Relaxed point defects in Na3TeF (Pm-3m)

Each is one defect in a periodic cell, named by the atoms that it adds and removes. Nearby atoms may have rearranged, and its site needn't be the most stable one. Unless it was free, the lattice is the bulk crystal's, which may come from another functional.

Te in place of one Na atom (F10Na29Te11, charge -2, atomic moments summing to 0.6 μB), relaxed in r2SCAN+rVV10:
50
Lattice="9.2808 -4.6404 0 4.6404 9.2808 0 0 4.6404 9.2808" pbc="T T T"
Na 11.615 2.291 0.022
Te 4.691 4.55 0.025
Te 9.252 4.73 0.009
Na 6.619 -2.283 0.08
Na 2.665 2.309 0.085
Te 9.282 -2.31 1.222
Na 7.242 -0.143 2.295
Na 2.051 0.171 2.288
Na 9.341 2.438 2.34
Na 2.119 4.468 2.299
Na 11.779 4.827 2.275
Na 4.893 2.225 2.429
F 7.075 2.33 2.386
F 11.597 2.277 2.376
Na 6.979 4.633 2.383
Na 4.584 6.826 2.36
F 6.865 6.934 2.381
Na 9.045 7.079 2.443
F 2.824 2.306 2.467
F 11.109 7.003 2.462
Na 11.756 6.992 4.54
Na 2.234 2.331 4.561
Te 4.665 0.036 4.69
Na 7.078 2.304 4.733
Na 11.55 2.322 4.688
Te 4.666 4.63 4.701
Te 9.255 4.645 4.659
Na 6.884 6.964 4.662
Te 4.601 9.163 4.736
Te 9.318 0.122 4.774
F 11.635 6.95 6.821
Na 9.321 7.087 6.786
Na 4.653 11.451 6.844
F 2.353 2.263 6.875
Na 4.636 2.316 6.899
F 6.925 7.012 6.915
Na 6.969 9.276 6.919
Na 2.288 4.601 7.002
Na 11.542 4.649 6.964
Na 7.002 4.677 6.99
Na 4.63 6.939 6.958
Na 11.673 9.256 7.013
F 6.957 2.332 7.057
F 2.318 6.956 7.061
Na 9.286 2.315 7.367
Te 9.267 5.231 9.08
Te 4.677 13.312 9.137
Te 4.634 4.644 9.269
Na 6.937 7.063 9.265
Na 7.004 11.491 9.275

Na in place of one F atom (F9Na31Te10, charge +2), loosely relaxed in r2SCAN+rVV10:
50
Lattice="9.2808 -4.6404 0 4.6404 9.2808 0 0 4.6404 9.2808" pbc="T T T"
Na 6.974 -2.411 0.016
Na 6.954 2.355 0
Na 6.916 6.959 0.016
Te 9.367 -0.209 0.111
Te 4.382 0.172 0.168
Na 1.468 1.31 1.497
Na 9.261 6.68 2.238
Na 6.753 0.054 2.326
F 7.02 2.299 2.315
Na 9.29 2.321 2.314
F 11.622 2.395 2.287
Na 6.989 4.563 2.297
Na 11.621 4.638 2.251
Na 4.669 6.97 2.263
F 11.414 6.995 2.324
Na 4.836 2.437 2.383
Na 2.366 4.861 2.353
F 6.986 6.772 2.359
Na 8.837 -1.942 2.658
Na 7.428 8.795 2.767
Te 4.846 9.442 4.379
Na 11.598 2.359 4.546
Te 4.628 4.634 4.633
Te 9.318 0.093 4.704
Na 7.003 2.348 4.698
Te 9.292 4.627 4.674
Na 7.001 6.723 4.705
Na 11.385 7.017 4.666
Te 4.695 0.103 4.756
Na 2.375 2.404 4.874
Na 11.655 4.705 6.738
F 2.417 7.052 6.746
Na 4.712 6.978 6.795
Na 9.279 2.313 6.95
F 11.566 6.921 6.908
Na 4.629 11.599 6.89
F 6.94 2.372 7.029
Na 6.984 4.606 7.039
Na 2.279 4.682 6.979
F 6.965 6.892 6.982
Na 9.273 6.936 7.008
Na 7.005 9.295 6.987
Na 11.557 9.281 6.952
Na 4.648 2.353 7.066
F 6.981 11.63 7.051
Na 2.599 7.359 8.829
Te 13.74 9.136 9.086
Na 11.566 6.902 9.226
Te 4.683 9.304 9.248
Te 9.273 9.219 9.263

Na in place of one F atom (F9Na31Te10, charge +1, atomic moments summing to 0.3 μB), loosely relaxed in r2SCAN+rVV10:
50
Lattice="9.2808 -4.6404 0 4.6404 9.2808 0 0 4.6404 9.2808" pbc="T T T"
Na 6.956 -2.359 0.003
Te 9.272 -0.058 0.034
Te 4.497 0.057 0.086
Na 1.448 1.213 1.611
Na 6.76 0.065 2.326
F 6.954 2.319 2.318
Na 9.271 2.314 2.329
F 11.616 2.34 2.296
Na 6.971 4.581 2.296
Na 11.656 4.616 2.264
Na 2.338 4.749 2.341
Na 9.297 6.693 2.251
F 6.999 6.812 2.347
Na 4.664 6.955 2.261
F 11.484 6.99 2.326
Na 4.707 2.427 2.353
Na 8.935 -1.867 2.587
Na 7.497 8.846 2.741
Te 4.768 9.355 4.457
Na 11.605 2.339 4.583
Te 9.293 4.627 4.643
Te 9.275 0.126 4.715
Na 6.981 2.366 4.682
Te 4.661 4.666 4.66
Na 6.99 6.758 4.707
Na 11.472 6.987 4.662
Te 4.747 0.044 4.803
Na 2.374 2.403 4.754
Na 11.637 4.689 6.788
F 2.378 7.038 6.838
Na 4.688 6.994 6.847
F 11.581 6.917 6.92
Na 4.637 11.605 6.873
F 2.337 2.346 6.979
Na 9.27 2.345 6.975
Na 4.642 2.362 7.028
F 6.94 2.366 7.004
Na 6.944 4.625 7.034
Na 2.295 4.679 6.972
F 6.958 6.932 6.97
Na 9.274 6.929 7.003
Na 7.009 9.293 6.957
Na 11.573 9.282 6.966
Na 2.539 7.322 8.978
Te 13.762 9.156 9.087
Na 11.571 6.895 9.242
Te 4.706 9.331 9.212
Na 6.951 6.983 9.271
Te 9.282 9.245 9.275
Na 6.94 11.597 9.256

Na in place of one Te atom (F10Na31Te9, charge +3), loosely relaxed in r2SCAN+rVV10:
50
Lattice="9.2808 -4.6404 0 4.6404 9.2808 0 0 4.6404 9.2808" pbc="T T T"
Na 6.642 -1.987 0.021
Na 6.958 2.293 0.004
Na 2.494 2.574 -0.001
Na 13.054 4.71 0.006
Te 9.218 -0.252 0.059
F 6.951 -2.308 2.326
F 6.991 2.321 2.293
F 11.601 2.262 2.312
F 2.313 2.361 2.318
Na 4.661 2.385 2.344
F 6.989 6.95 2.253
Na 2.45 0.02 2.42
Na 6.884 0.028 2.405
Na 9.28 2.262 2.392
Na 2.342 4.625 2.447
Na 7.017 4.63 2.351
Na 9.276 6.981 2.402
Na 4.68 6.754 2.452
Na 9.27 -2.123 2.575
Na 11.363 4.611 2.627
Te 4.643 9.264 4.369
Te 4.629 0.002 4.625
Na 2.398 2.303 4.638
Na 6.945 2.379 4.641
Na 6.973 6.946 4.622
Na 11.546 6.97 4.64
Te 4.672 4.61 4.65
Te 9.222 4.666 4.678
Na 2.336 6.921 4.655
Te 9.269 0.023 4.918
Na 6.736 -0.009 6.67
Na 4.677 11.387 6.715
Na 9.276 2.526 6.827
Na 2.513 4.65 6.826
Na 11.624 4.624 6.822
Na 4.663 2.328 6.873
Na 6.911 4.674 6.915
Na 9.269 6.895 6.923
Na 4.672 7.002 6.905
Na 7.038 9.262 6.904
F 6.966 2.316 7.015
F 11.622 6.915 6.958
F 2.344 6.997 6.969
F 6.972 6.988 6.994
F 7.001 11.573 6.963
Te 4.719 9.491 9.215
Te 4.427 4.737 9.272
Na 11.393 6.554 9.271
Te 9.697 9.22 9.279
Na 7.228 11.438 9.257

Na in place of one Te atom (F10Na31Te9, charge -1, atomic moments summing to 0.5 μB), relaxed in r2SCAN+rVV10:
50
Lattice="9.2808 -4.6404 0 4.6404 9.2808 0 0 4.6404 9.2808" pbc="T T T"
Te 4.68 -0.019 0
Na 6.953 2.314 0.003
Na 2.336 2.353 0.005
Te 4.648 4.563 0.02
Na 13.913 4.642 0.004
Na 6.955 6.934 0.038
Na 9.315 -2.308 2.333
Na 6.956 -0.003 2.306
Na 4.636 2.318 2.313
F 6.939 2.314 2.334
Na 9.255 2.303 2.317
Na 2.315 4.642 2.323
Na 6.949 4.624 2.328
Na 11.59 4.599 2.339
Na 4.628 6.928 2.345
Na 9.284 6.949 2.312
F 11.588 6.951 2.318
F 11.526 2.267 2.393
F 2.383 2.382 2.402
F 7.009 6.894 2.388
Na 6.957 9.283 2.352
Te 9.252 -0.014 4.569
Na 6.946 2.316 4.628
Na 11.589 2.314 4.643
Te 9.249 4.629 4.628
Na 11.593 6.951 4.617
Te 9.268 9.281 4.638
Na 2.31 2.341 4.665
Te 4.651 4.646 4.656
Na 6.955 6.969 4.652
Te 4.635 9.291 4.712
Na 6.935 -0.009 6.916
F 6.889 2.386 6.891
Na 9.27 2.351 6.934
Na 2.315 4.682 6.945
F 11.51 6.895 6.878
F 2.373 7.011 6.89
F 6.957 6.972 6.949
Na 4.577 11.583 6.947
F 2.308 2.335 6.964
Na 4.616 2.339 6.973
Na 11.585 4.634 6.963
Na 6.951 4.66 6.954
Na 4.645 6.982 6.967
Na 9.257 6.964 6.96
Na 6.938 9.293 6.976
Na 6.948 2.349 9.24
Te 9.252 4.718 9.255
Na 11.573 6.929 9.275
Te 9.217 9.298 9.279

Na in place of one Te atom (F10Na31Te9, charge -3, atomic moments summing to 0.5 μB), relaxed in r2SCAN+rVV10:
50
Lattice="9.2808 -4.6404 0 4.6404 9.2808 0 0 4.6404 9.2808" pbc="T T T"
Na 2.314 2.265 0.031
Te 9.085 4.69 0.01
Na 6.917 6.996 0.015
Te 4.637 4.452 0.057
Na 9.323 -2.357 2.267
Na 2.288 0.022 2.297
Na 7.003 -0.014 2.269
Na 4.661 2.284 2.311
F 6.958 2.306 2.346
Na 9.287 2.335 2.269
Na 6.922 4.623 2.314
Na 11.621 4.648 2.29
Na 2.335 4.662 2.254
Na 4.639 6.985 2.295
Na 9.26 6.962 2.291
F 11.552 2.286 2.404
F 2.445 2.428 2.444
F 7.011 6.874 2.431
F 11.512 7.011 2.392
Te 9.276 0.019 4.466
Te 4.642 0 4.636
Na 2.314 2.326 4.645
Na 6.977 2.296 4.616
Te 9.248 4.63 4.609
Na 11.62 6.943 4.619
Na 2.325 6.965 4.635
Te 4.678 4.647 4.661
Na 6.953 6.973 4.65
Te 4.649 9.259 4.802
F 6.916 2.405 6.841
F 11.487 6.847 6.823
F 2.418 2.266 6.876
F 2.373 6.99 6.866
F 6.971 6.972 6.919
Na 4.668 2.319 6.986
Na 9.287 2.299 6.983
Na 2.299 4.629 6.981
Na 11.596 4.613 7.012
Na 7.007 4.654 6.958
Na 4.638 6.944 7.001
Na 9.271 6.997 6.966
Na 6.924 9.292 6.996
Na 11.637 9.252 6.976
Na 4.6 11.625 6.991
Te 9.288 4.829 9.213
Na 11.61 7.01 9.248
Na 7.011 2.281 9.255
Na 0.004 4.641 9.268
Te 4.84 4.589 9.26
Na 6.964 6.964 9.27

Na in place of one Te atom (F10Na31Te9, charge -2, atomic moments summing to 0.2 μB), relaxed in r2SCAN+rVV10:
50
Lattice="9.2808 -4.6404 0 4.6404 9.2808 0 0 4.6404 9.2808" pbc="T T T"
Na 2.338 2.295 0.012
Na 6.952 2.315 0.008
Te 4.623 4.517 0.048
Na 13.91 4.641 0.007
Te 9.135 4.651 -0.001
Na 6.936 6.991 0.014
Na 9.278 -2.328 2.325
Na 6.982 -0.017 2.275
Na 4.65 2.302 2.318
F 6.944 2.313 2.341
Na 9.263 2.312 2.284
Na 2.316 4.645 2.289
Na 6.9 4.635 2.319
Na 11.552 4.648 2.334
Na 4.621 6.995 2.329
Na 9.246 6.953 2.291
F 11.528 2.272 2.4
F 2.396 2.376 2.416
F 6.993 6.892 2.423
F 11.495 7.006 2.377
Na 6.967 9.29 2.365
Te 9.258 0.011 4.518
Na 6.97 2.309 4.62
Na 11.591 2.317 4.642
Te 9.248 4.634 4.623
Na 11.592 6.939 4.621
Te 9.265 9.281 4.639
Na 2.308 2.346 4.657
Te 4.653 4.648 4.659
Na 6.937 6.975 4.661
Te 4.639 9.27 4.755
Na 6.937 -0.006 6.916
F 2.395 2.277 6.9
F 6.9 2.385 6.857
F 11.498 6.907 6.862
F 2.369 7.01 6.88
F 6.955 6.964 6.943
Na 4.643 2.319 6.982
Na 9.274 2.295 6.975
Na 2.345 4.642 6.959
Na 6.987 4.642 6.97
Na 11.598 4.637 6.982
Na 4.637 6.952 6.991
Na 9.251 6.978 6.959
Na 6.919 9.294 7.005
Na 4.612 11.609 6.955
Te 9.282 4.768 9.232
Na 6.96 2.3 9.263
Te 4.762 4.627 9.273
Na 11.565 6.992 9.263

Na in place of one Te atom (F10Na31Te9, charge -4, atomic moments summing to 0.2 μB), relaxed in r2SCAN+rVV10:
50
Lattice="9.2808 -4.6404 0 4.6404 9.2808 0 0 4.6404 9.2808" pbc="T T T"
Na 11.627 2.397 0.002
Te 9.052 4.707 0.007
Na 6.905 7.006 0.027
Te 4.628 4.405 0.058
Na 2.317 4.633 2.235
Na 9.316 -2.38 2.256
Na 7.007 -0.025 2.254
Na 4.65 2.248 2.298
Na 9.271 2.342 2.269
Na 6.884 4.62 2.313
Na 11.641 4.623 2.287
Na 4.607 6.982 2.292
Na 9.259 6.952 2.284
Na 6.887 9.284 2.321
F 6.946 2.304 2.351
F 2.442 2.4 2.446
F 11.494 7.006 2.398
F 11.494 2.225 2.451
F 7.029 6.853 2.451
Te 9.269 -0.023 4.371
Te 4.643 -0.001 4.637
Na 2.286 2.333 4.649
Na 6.99 2.287 4.617
Te 9.263 4.633 4.609
Na 11.642 6.943 4.616
Na 2.326 6.966 4.635
Te 4.666 4.643 4.661
Na 6.938 6.994 4.656
Te 4.661 9.302 4.896
F 6.898 2.425 6.824
F 11.486 6.874 6.82
F 2.434 7.052 6.817
F 2.434 2.273 6.872
F 6.982 6.975 6.917
Na 7.04 -0.009 6.954
Na 4.668 2.326 6.987
Na 9.321 2.292 6.981
Na 11.61 4.641 7.038
Na 2.286 4.657 6.977
Na 7.042 4.657 6.955
Na 4.658 6.936 6.999
Na 9.277 7.023 6.965
Na 6.908 9.305 7.021
Na 4.609 11.657 7.016
Na 7.024 2.268 9.247
Te 9.298 4.872 9.209
Na 9.282 0.003 9.268
Te 4.873 4.569 9.258
Na 2.306 6.873 9.271
Na 6.964 6.963 9.271

One F vacancy (F19Na60Te20, charge +1), relaxed in r2SCAN+rVV10:
99
Lattice="4.6404 9.2808 9.2808 9.2808 -4.6404 9.2808 4.6404 9.2808 -9.2808" pbc="T T T"
Te 4.684 9.33 -4.685
Na 6.956 6.916 -4.625
Na 6.962 11.6 -4.438
Na 6.962 4.627 -2.316
F 6.949 6.949 -2.31
Na 4.641 6.959 -2.319
Na 9.269 6.959 -2.323
Na 6.956 9.264 -2.279
Na 9.296 11.595 -2.278
Na 6.967 13.935 -2.278
F 6.962 11.599 -2.241
Na 2.319 2.32 -0.208
Te 0.038 0.044 0.042
Te 4.602 4.594 0.044
Te 9.281 4.638 -0.007
Na 6.963 6.952 0.003
Na 11.558 6.966 -0.015
Te 4.647 9.273 -0.009
Te 9.289 9.286 -0.01
Na 6.961 11.6 0.024
Te 9.274 13.93 -0.009
Na 2.314 -0.199 2.321
Na 4.838 2.314 2.321
F 7.036 2.319 2.322
Na 9.307 2.317 2.322
F 11.609 2.32 2.319
Na 7.004 4.648 2.323
Na 11.557 4.632 2.321
Na 4.651 7.003 2.319
F 6.951 6.959 2.32
Na 9.255 6.964 2.321
F 11.525 6.96 2.319
Na 13.723 6.965 2.319
Na 6.97 9.281 2.32
Na 11.559 9.291 2.318
F 6.96 11.6 2.318
Na 9.279 11.608 2.32
F 11.602 11.591 2.32
Na 11.598 13.894 2.321
Na 9.269 16.197 2.318
F 11.599 16.164 2.319
Te 4.59 0.044 4.594
Te 9.273 -0.003 4.649
Na 11.604 2.331 4.635
Te 4.597 4.592 4.596
Te 9.281 4.64 4.647
Na 6.957 6.948 4.637
Te 13.971 9.237 4.594
Te 4.643 9.271 4.649
Te 9.288 9.283 4.648
Na 6.96 11.601 4.612
Na 11.612 11.597 4.636
Te 9.277 13.927 4.649
Te 13.921 13.919 4.649
Na 7.006 2.316 4.656
Na 11.556 6.963 4.655
F 6.949 -2.307 6.948
Na 9.266 -2.315 6.917
Na 11.605 0.015 6.916
F 11.614 2.331 6.948
F 6.947 6.949 6.949
Na 6.955 9.266 6.918
F 6.96 11.601 6.877
Na 9.295 11.595 6.917
F 11.612 11.587 6.949
Na 6.961 0.001 6.962
F 6.972 2.309 6.971
Na 9.294 2.322 6.964
Na 6.963 4.628 6.958
Na 11.599 4.652 6.958
Na 4.639 6.962 6.962
Na 9.268 6.958 6.964
F 11.59 6.971 6.97
Na 13.907 6.964 7.002
Na 11.599 9.28 6.962
Na 13.933 11.604 6.959
F 16.252 11.612 6.971
Na 16.239 13.934 6.965
Te 9.328 -0.04 9.325
Na 6.969 2.322 9.283
Na 11.607 2.363 9.266
Te 9.28 4.641 9.272
Na 6.955 6.918 9.265
Na 11.592 6.958 9.283
Te 9.232 9.319 9.324
Te 13.914 9.274 9.272
Na 11.642 11.595 9.266
Na 16.238 11.609 9.283
Na 11.607 0.197 11.599
Na 9.273 2.362 11.604
F 11.602 2.396 11.602
Na 11.604 4.667 11.601
Na 9.288 6.917 11.601
F 11.6 6.969 11.6
Na 13.922 6.952 11.601
Na 11.642 9.269 11.601
Na 16.232 9.279 11.601
Na 11.605 2.365 13.937
Na 11.59 6.963 13.915
